Relaxed structures: In0.9375Al0.0625As0.9375Sb0.0625/In0.375Al0.625As0.75Sb0.25 on GaSb(001)

Each layer is strained to the substrate's lattice, and an alloy is one quasirandom cell.

Bulk In0.375Al0.625As0.75Sb0.25, strained in its (001) plane (10 Al, 12 As, 6 In and 4 Sb atoms), relaxed in r2SCAN+rVV10:
32
Lattice="8.6394 0 0 0 8.6394 0 0 0 11.4982" pbc="T T T"
In 4.357 0.025 0.588
In 8.567 0.035 0.741
Al 4.319 4.285 0.689
Al 0.008 4.276 0.869
As 6.445 4.314 2.045
As 2.196 4.205 2.154
As 6.425 8.635 2.216
Sb 2.186 0.093 2.316
In 6.459 2.214 3.651
In 2.171 6.35 3.749
In 6.461 6.417 3.651
Al 2.175 2.292 3.752
As 0.074 2.209 5.124
As 4.241 2.211 5.127
As 4.353 6.448 5.233
As 8.603 6.449 5.233
Al 4.383 0.037 6.397
Al 8.573 0.038 6.447
Al 0.007 4.297 6.518
Al 4.319 4.3 6.481
As 6.455 4.211 7.73
As 6.446 0.109 7.786
As 2.197 4.319 7.829
Sb 2.192 8.635 7.908
Al 6.374 2.213 9.174
In 6.397 6.431 9.189
Al 2.274 2.298 9.282
Al 2.277 6.334 9.29
Sb 8.61 2.286 10.639
As 4.356 2.293 10.651
As 4.257 6.342 10.759
Sb 0.076 6.353 10.756

A superlattice of the two layers (14 Al, 42 As, 34 In and 6 Sb atoms), relaxed in r2SCAN:
96
Lattice="8.6394 0 0 0 8.6394 0 0 0 35.4432" pbc="T T T"
In 0.021 0.024 0.797
In 4.294 0.026 0.789
In 8.628 4.31 0.831
In 4.326 4.308 0.865
As 2.172 0.002 2.349
As 6.462 0.019 2.303
As 2.152 4.328 2.336
As 6.483 4.31 2.346
In 2.19 2.179 3.846
In 6.455 6.484 3.831
In 6.445 2.163 3.85
In 2.179 6.469 3.861
As 8.638 2.158 5.289
As 8.629 6.488 5.324
As 4.317 2.258 5.422
As 4.325 6.381 5.415
In 8.636 0.024 6.8
Al 4.321 4.319 6.826
In 8.634 4.302 6.799
In 4.319 8.637 6.831
As 2.247 4.299 8.222
As 6.389 4.298 8.228
As 2.143 0.021 8.307
As 6.493 0.022 8.312
In 2.094 6.462 9.739
In 6.544 6.46 9.744
In 2.177 2.175 9.825
In 6.461 2.177 9.831
As 0.001 2.157 11.329
As 0.002 6.478 11.326
As 4.317 2.138 11.377
Sb 4.316 6.5 11.381
In 0.008 4.316 12.837
In 8.636 0 12.883
In 4.309 4.229 12.944
In 4.325 0.088 13.023
As 2.13 4.299 14.401
As 6.507 4.307 14.366
As 2.124 0.013 14.482
As 6.517 0.006 14.498
In 6.512 2.221 15.947
In 2.155 6.438 15.94
In 6.487 6.41 15.944
In 2.129 2.193 15.973
As 4.332 2.274 17.443
As 8.628 2.273 17.5
As 0.005 6.346 17.478
As 4.317 6.351 17.467
In 4.384 0.001 18.819
In 8.569 8.626 18.832
Al 0.018 4.307 18.898
Al 4.305 4.299 18.883
As 6.483 4.323 20.151
As 2.157 4.231 20.275
As 6.477 8.628 20.379
Sb 2.157 0.075 20.453
In 6.492 2.231 21.767
In 6.49 6.402 21.787
Al 2.153 2.301 21.855
In 2.151 6.344 21.894
As 4.241 2.215 23.21
As 0.083 2.213 23.262
As 4.358 6.446 23.34
As 8.604 6.446 23.391
Al 4.383 0.041 24.495
Al 8.574 0.042 24.576
Al 4.318 4.297 24.583
Al 0.009 4.294 24.653
As 6.448 4.21 25.841
As 6.44 0.112 25.894
As 2.204 4.317 25.941
Sb 2.2 8.637 26.019
Al 6.37 2.212 27.278
In 6.397 6.433 27.295
Al 2.278 2.3 27.39
Al 2.282 6.331 27.397
Sb 8.608 2.29 28.737
As 4.358 2.295 28.751
As 4.258 6.339 28.864
Sb 0.079 6.352 28.861
In 4.346 0.029 30.176
In 8.572 0.04 30.338
Al 4.324 4.28 30.286
Al 8.639 4.273 30.471
As 2.198 4.194 31.733
As 6.439 4.312 31.663
As 6.417 8.637 31.791
Sb 2.189 0.105 31.915
In 6.447 6.441 33.246
In 6.45 2.191 33.251
In 2.18 6.339 33.308
Al 2.179 2.305 33.354
As 0.074 2.198 34.688
As 4.236 2.209 34.728
As 4.331 6.45 34.804
As 8.618 6.459 34.759
